Relaxed crystal structures

FeMo3O6 (Pc), relaxed in r2SCAN+U:
{"group": "Pc", "cell": {"a": 5.709, "b": 5.332, "c": 7.783, "beta": 96.58}, "sites": [["Fe", "2a", 0.708, 0.0079, 0.146], ["Mo", "2a", 0.1862, 0.4884, 0.6621], ["Mo", "2a", 0.2997, 0.0034, 0.3497], ["Mo", "2a", 0.7907, 0.4907, 0.8581], ["O", "2a", 0.4729, 0.3226, 0.2545], ["O", "2a", 0.6437, 0.8622, 0.405], ["O", "2a", 0.3165, 0.8328, 0.0987], ["O", "2a", 0.994, 0.7864, 0.7542], ["O", "2a", 0.147, 0.3443, 0.9151], ["O", "2a", 0.8428, 0.3527, 0.6094]]}
